Relaxed point defects in Zn4In2O7 (P63/mmc)

Each is one defect in a periodic cell, named by the atoms that it adds and removes. Nearby atoms may have rearranged, and its site needn't be the most stable one. Unless it was free, the lattice is the bulk crystal's, which may come from another functional.

In in place of one O atom (In37O125Zn72, charge +2, atomic moments summing to 0.7 μB), relaxed in r2SCAN:
234
Lattice="10.163 0 0 5.0815 8.8014 0 0 0 33.0084" pbc="T T T"
O 3.37 2 0.937
O 6.736 1.984 0.905
O 10.163 1.973 0.91
O 5.044 4.891 0.929
O 8.429 4.891 0.91
O 11.878 4.883 0.926
O 6.74 7.837 0.875
O 13.542 7.82 0.912
O 10.149 7.855 0.915
Zn 6.683 1.974 2.812
Zn 10.188 1.972 2.816
Zn 5.008 4.854 2.846
Zn 8.408 4.852 2.826
Zn 11.915 4.851 2.833
Zn 6.721 7.833 2.775
Zn 10.132 7.844 2.829
Zn 13.543 7.782 2.822
Zn 3.358 2.015 2.852
O 10.167 5.845 3.23
O 3.327 0.029 3.321
O 8.435 2.874 3.349
O 6.706 5.88 3.312
O 6.784 0.021 3.361
O 10.126 0.012 3.398
O 5.049 2.935 3.585
O 11.834 2.939 3.575
O 13.529 5.869 3.58
Zn 10.298 5.789 5.101
Zn 3.233 0.097 5.21
Zn 6.894 0.101 5.249
Zn 8.455 2.736 5.235
Zn 6.608 5.92 5.2
Zn 10.059 0.045 5.3
Zn 11.812 2.919 5.539
O 8.453 4.878 5.454
Zn 13.534 5.892 5.547
O 10.148 7.831 5.501
Zn 5.058 2.927 5.551
O 6.705 7.846 5.838
O 3.347 1.864 6.104
O 6.823 1.922 6.124
O 10.074 1.918 6.079
O 5.135 4.942 6.1
O 11.752 4.928 6.109
O 13.517 7.905 6.078
In 8.438 4.753 7.436
In 10.212 7.893 7.491
In 6.396 7.954 7.927
O 5.054 2.922 8.095
O 13.507 5.935 8.142
O 11.741 2.88 8.172
In 10.035 1.739 8.321
In 3.337 1.848 8.302
In 6.818 1.932 8.349
In 5.134 4.95 8.299
In 11.744 4.921 8.319
O 6.998 5.955 8.323
O 9.919 5.983 8.273
In 13.676 7.984 8.296
O 8.41 8.533 8.311
O 8.502 3.134 8.605
O 11.708 8.67 8.557
In 8.496 6.775 9.798
O 3.368 1.974 10.439
O 5.034 4.868 10.442
O 10.179 1.876 10.494
O 6.736 1.961 10.498
O 11.861 4.875 10.453
O 13.611 7.836 10.462
O 6.793 7.776 10.604
O 10.029 7.747 10.829
O 8.456 5.018 10.913
Zn 8.463 2.974 11.025
Zn 11.816 8.778 11.006
Zn 5.076 2.921 11.102
Zn 11.819 2.91 11.071
Zn 13.549 5.909 11.065
Zn 15.236 8.793 11.181
Zn 3.363 0.246 11.34
Zn 10.409 5.729 11.425
Zn 6.502 5.754 11.37
O 5.045 2.929 13.03
O 8.453 2.907 12.988
O 11.846 2.938 13.01
O 13.533 5.859 13
O 11.851 8.783 12.967
O 15.226 8.795 13.093
O 3.349 0.039 13.205
O 6.695 5.858 13.232
O 10.203 5.835 13.281
Zn 6.774 1.921 13.608
Zn 10.129 1.97 13.634
Zn 13.511 7.824 13.645
Zn 3.357 2.008 13.718
Zn 4.995 4.846 13.717
Zn 8.441 4.837 13.651
Zn 11.918 4.847 13.726
Zn 6.736 7.836 13.702
Zn 10.18 7.84 13.659
O 6.749 1.954 15.536
O 3.366 1.975 15.618
O 10.156 1.969 15.559
O 5.033 4.877 15.615
O 8.451 4.884 15.575
O 11.87 4.877 15.625
O 6.762 7.838 15.612
O 10.147 7.84 15.582
O 13.525 7.813 15.563
In 6.757 0.005 16.617
In 10.144 0.01 16.62
In 8.454 2.936 16.612
In 6.763 5.871 16.619
In 10.147 5.873 16.621
In 3.375 0.006 16.655
In 5.066 2.93 16.662
In 11.837 2.937 16.676
In 13.531 5.872 16.683
O 8.45 0.985 17.61
O 6.767 3.914 17.61
O 10.14 3.921 17.642
O 8.459 6.845 17.642
O 5.072 6.858 17.617
O 11.833 6.862 17.646
O 1.671 0.986 17.655
O 5.078 0.978 17.653
O 3.372 3.908 17.665
Zn 1.695 1.012 19.612
Zn 5.083 0.979 19.62
Zn 8.455 0.986 19.566
Zn 3.378 3.915 19.609
Zn 6.777 3.94 19.556
Zn 10.164 3.951 19.602
Zn 5.084 6.866 19.561
Zn 8.474 6.878 19.605
Zn 11.847 6.878 19.608
O 8.455 2.947 20.047
O 13.559 5.889 20.046
O 3.381 0.022 20.116
O 6.783 0.022 20.132
O 10.147 0.012 20.056
O 5.094 2.956 20.053
O 11.851 2.961 20.136
O 6.761 5.882 20.074
O 10.159 5.894 20.124
Zn 10.142 0.019 21.997
Zn 8.466 2.938 21.987
Zn 5.095 2.952 21.994
Zn 3.401 5.882 21.987
Zn 6.767 5.88 22.018
Zn 3.354 0.018 22.089
Zn 6.778 0.008 22.102
Zn 11.828 2.945 22.103
Zn 10.15 5.874 22.096
O 5.07 1.05 22.547
O 1.626 0.959 22.565
O 8.513 1.025 22.595
O 6.783 3.923 22.598
O 10.094 3.901 22.565
O 3.464 3.967 22.571
O 8.413 6.836 22.562
O 11.912 6.818 22.556
O 5.078 6.871 22.6
O 6.77 0.013 24.44
O 11.873 2.966 24.411
O 3.378 0.025 24.483
O 10.166 5.886 24.485
In 5.08 0.992 24.746
In 3.406 3.935 24.73
In 6.794 3.924 24.729
In 5.089 6.877 24.73
In 1.692 1.017 24.768
In 8.46 0.99 24.759
In 10.179 3.93 24.767
In 8.475 6.87 24.762
In 11.862 6.862 24.758
O 10.165 0.029 25.032
O 5.097 2.949 24.998
O 8.486 2.947 25.029
O 6.778 5.883 24.955
O 13.562 5.891 25.008
O 5.086 0.933 26.904
O 1.755 1.03 26.921
O 3.342 3.895 26.927
O 10.23 3.957 26.919
O 8.527 6.887 26.913
O 11.81 6.894 26.911
O 8.405 0.957 26.952
O 6.78 3.933 26.973
O 5.094 6.857 26.977
Zn 10.151 0.007 27.418
Zn 5.081 2.941 27.406
Zn 8.465 2.941 27.416
Zn 6.789 5.882 27.431
Zn 13.55 5.873 27.407
Zn 3.407 0.014 27.495
Zn 6.753 0.005 27.528
Zn 1.708 2.949 27.527
Zn 10.183 5.886 27.496
O 3.387 0.018 29.439
O 10.163 0.038 29.39
O 5.071 2.946 29.38
O 8.482 2.958 29.388
O 6.79 5.899 29.406
O 10.163 5.886 29.44
O 13.534 5.892 29.381
O 6.765 0.017 29.472
O 11.846 2.95 29.467
Zn 1.688 0.985 29.926
Zn 5.074 1.016 29.933
Zn 8.473 1.014 29.901
Zn 3.393 3.945 29.89
Zn 6.774 3.937 29.872
Zn 10.152 3.932 29.936
Zn 5.081 6.872 29.868
Zn 8.468 6.859 29.941
Zn 11.86 6.853 29.939
O 3.378 3.93 31.847
O 6.754 3.928 31.844
O 5.062 6.855 31.841
O 1.688 0.996 31.877
O 5.056 0.999 31.882
O 8.452 0.999 31.871
O 10.148 3.94 31.891
O 8.464 6.86 31.892
O 11.836 6.854 31.892
In 10.143 0.014 32.849
In 5.061 2.957 32.845
In 11.848 2.952 32.847
In 6.751 5.876 32.849
In 13.541 5.879 32.845
In 3.371 0.021 32.883
In 6.758 0.017 32.869
In 8.448 2.952 32.87
In 10.147 5.881 32.914

In in place of one Zn atom (In37O126Zn71, charge +1), relaxed in r2SCAN:
234
Lattice="10.163 0 0 5.0815 8.8014 0 0 0 33.0084" pbc="T T T"
O 3.39 1.958 0.988
O 6.766 1.953 0.985
O 5.082 4.895 0.98
O 8.46 4.899 0.989
O 11.856 4.897 0.99
O 6.774 7.82 0.988
O 10.163 7.828 0.996
O 13.539 7.825 0.985
O 10.158 1.956 1.066
Zn 6.704 1.947 2.922
Zn 3.425 1.958 2.924
Zn 5.077 4.888 2.92
Zn 8.429 4.929 2.926
Zn 11.877 4.925 2.926
Zn 6.784 7.773 2.923
Zn 10.15 7.818 2.931
Zn 13.506 7.769 2.922
In 10.143 1.947 3.161
O 5.068 2.947 3.505
O 1.813 3.005 3.51
O 8.314 3.006 3.502
O 3.392 5.853 3.507
O 6.748 5.856 3.517
O 10.154 5.86 3.504
O 5.063 8.636 3.504
O 8.456 8.799 3.501
O 11.841 8.794 3.507
O 10.137 1.949 5.394
Zn 5.05 2.92 5.449
Zn 8.412 2.932 5.522
Zn 11.856 2.938 5.53
Zn 6.746 5.854 5.465
Zn 10.14 5.858 5.456
Zn 13.527 5.852 5.451
Zn 8.44 8.785 5.451
Zn 11.821 8.781 5.457
Zn 15.214 8.766 5.526
O 3.398 1.932 6.046
O 6.706 1.931 6.045
O 8.439 4.908 6.036
O 11.844 4.918 6.048
O 6.774 7.792 6.038
O 13.497 7.782 6.047
O 5.045 4.868 6.076
O 10.132 7.808 6.06
O 10.137 0.218 7.875
O 8.639 2.807 7.876
O 11.637 2.812 7.88
In 3.295 1.976 8.212
In 6.816 1.975 8.209
In 8.449 4.803 8.205
In 11.829 4.805 8.215
In 5.052 4.872 8.24
In 10.137 7.81 8.225
In 6.687 7.854 8.208
In 13.589 7.852 8.214
O 6.771 5.867 8.296
O 5.056 2.888 8.409
O 10.138 5.832 8.387
O 13.501 5.871 8.413
O 8.424 8.799 8.388
O 11.85 8.798 8.367
In 10.138 1.946 8.908
O 3.29 1.984 10.411
O 6.831 1.978 10.408
O 8.437 4.805 10.403
O 11.83 4.796 10.414
O 5.068 4.881 10.447
O 6.683 7.841 10.405
O 10.144 7.815 10.45
O 13.601 7.859 10.41
O 10.144 1.949 10.897
Zn 5.057 2.92 10.959
Zn 10.135 5.849 10.966
Zn 6.749 5.853 10.977
Zn 13.528 5.853 10.963
Zn 8.438 8.79 10.965
Zn 11.85 8.8 10.97
Zn 1.789 2.991 11.228
Zn 8.335 2.996 11.216
Zn 5.059 8.662 11.217
O 5.065 2.904 12.929
O 6.774 5.864 12.94
O 10.146 5.854 12.936
O 13.521 5.862 12.932
O 8.451 8.79 12.936
O 11.849 8.795 12.939
O 1.705 2.937 13.131
O 8.433 2.94 13.12
O 5.07 8.765 13.121
Zn 5.066 4.872 13.512
Zn 10.151 7.815 13.515
Zn 3.409 1.911 13.58
Zn 6.72 1.92 13.575
Zn 10.152 1.948 13.589
Zn 8.459 4.929 13.579
Zn 11.831 4.925 13.581
Zn 6.804 7.791 13.577
Zn 13.494 7.789 13.573
O 3.401 1.937 15.515
O 6.761 1.942 15.509
O 10.167 1.954 15.528
O 5.078 4.883 15.46
O 8.48 4.904 15.513
O 11.85 4.904 15.515
O 6.796 7.818 15.512
O 10.16 7.818 15.471
O 13.533 7.812 15.508
In 1.698 2.931 16.544
In 5.083 2.93 16.543
In 8.474 2.934 16.54
In 3.388 5.865 16.541
In 6.779 5.866 16.534
In 5.087 8.799 16.539
In 11.849 8.793 16.547
In 10.167 5.874 16.569
In 8.481 8.794 16.567
O 6.778 3.915 17.545
O 5.088 6.84 17.544
O 1.705 0.977 17.588
O 5.09 0.968 17.592
O 8.469 0.973 17.56
O 3.392 3.911 17.56
O 10.174 3.912 17.589
O 8.479 6.845 17.594
O 11.856 6.852 17.594
Zn 1.735 0.971 19.545
Zn 5.109 0.961 19.55
Zn 8.472 0.975 19.506
Zn 3.391 3.907 19.511
Zn 6.786 3.913 19.493
Zn 10.201 3.911 19.547
Zn 5.091 6.846 19.492
Zn 8.504 6.84 19.552
Zn 11.858 6.861 19.554
O 5.101 2.943 20.018
O 8.473 2.937 20.023
O 3.411 5.869 20.018
O 6.776 5.863 20.032
O 5.091 8.794 20.022
O 6.803 0.007 20.109
O 1.726 2.93 20.111
O 10.184 5.863 20.104
O 8.496 8.792 20.102
Zn 0.028 0.02 21.963
Zn 5.107 2.948 21.961
Zn 8.499 2.947 21.965
Zn 3.415 5.882 21.961
Zn 6.794 5.878 21.974
Zn 3.395 -0.001 22.078
Zn 6.806 0.019 22.081
Zn 1.702 2.931 22.084
Zn 10.172 5.868 22.082
O 1.667 0.95 22.572
O 8.552 1.026 22.585
O 5.098 1.052 22.562
O 6.803 3.918 22.583
O 10.131 3.895 22.571
O 3.489 3.97 22.576
O 8.434 6.821 22.576
O 11.932 6.823 22.561
O 5.103 6.866 22.585
O 1.74 2.958 24.436
O 3.412 0.007 24.515
O 6.8 0.016 24.459
O 10.188 5.881 24.505
In 8.495 0.996 24.75
In 3.432 3.941 24.739
In 6.812 3.92 24.718
In 5.111 6.88 24.72
In 1.729 1.008 24.785
In 5.106 0.989 24.773
In 10.208 3.924 24.781
In 8.492 6.853 24.798
In 11.882 6.863 24.772
O 0.032 0.029 25.045
O 5.118 2.948 25.027
O 8.506 2.952 25.041
O 3.423 5.898 25.029
O 6.788 5.875 24.976
O 5.1 0.93 26.938
O 1.774 1.033 26.943
O 3.362 3.9 26.945
O 10.249 3.955 26.941
O 11.823 6.887 26.936
O 8.424 0.956 26.956
O 6.8 3.93 26.991
O 5.112 6.865 26.989
O 8.534 6.882 26.955
Zn 0.007 0.011 27.446
Zn 5.101 2.949 27.438
Zn 8.479 2.941 27.445
Zn 3.415 5.882 27.437
Zn 3.416 0.016 27.549
Zn 6.785 5.874 27.474
Zn 10.192 5.884 27.55
Zn 6.779 0.003 27.552
Zn 1.729 2.955 27.561
O 10.172 0.038 29.426
O 5.082 2.943 29.42
O 8.49 2.951 29.424
O 13.553 5.884 29.417
O 3.388 0.016 29.492
O 6.779 0.011 29.5
O 11.859 2.944 29.504
O 6.793 5.892 29.451
O 10.172 5.869 29.493
Zn 6.782 3.927 29.936
Zn 5.087 6.879 29.934
Zn 1.686 0.986 30.005
Zn 5.085 1.015 29.979
Zn 8.482 1.01 29.967
Zn 3.403 3.938 29.957
Zn 10.158 3.91 30.007
Zn 11.883 6.841 29.982
Zn 8.471 6.852 29.987
O 5.077 0.985 31.934
O 8.489 0.997 31.942
O 3.391 3.921 31.919
O 6.777 3.914 31.911
O 11.856 6.847 31.935
O 5.077 6.857 31.908
O 8.475 6.854 31.94
O 1.675 0.992 31.963
O 10.161 3.896 31.964
In 6.773 0.004 32.938
In 5.081 2.943 32.935
In 3.392 5.872 32.937
In 6.769 5.871 32.925
In 3.388 0.004 32.959
In 1.705 2.945 32.961
In 8.454 2.944 32.963
In 10.162 5.873 32.96
In 5.077 8.792 32.961
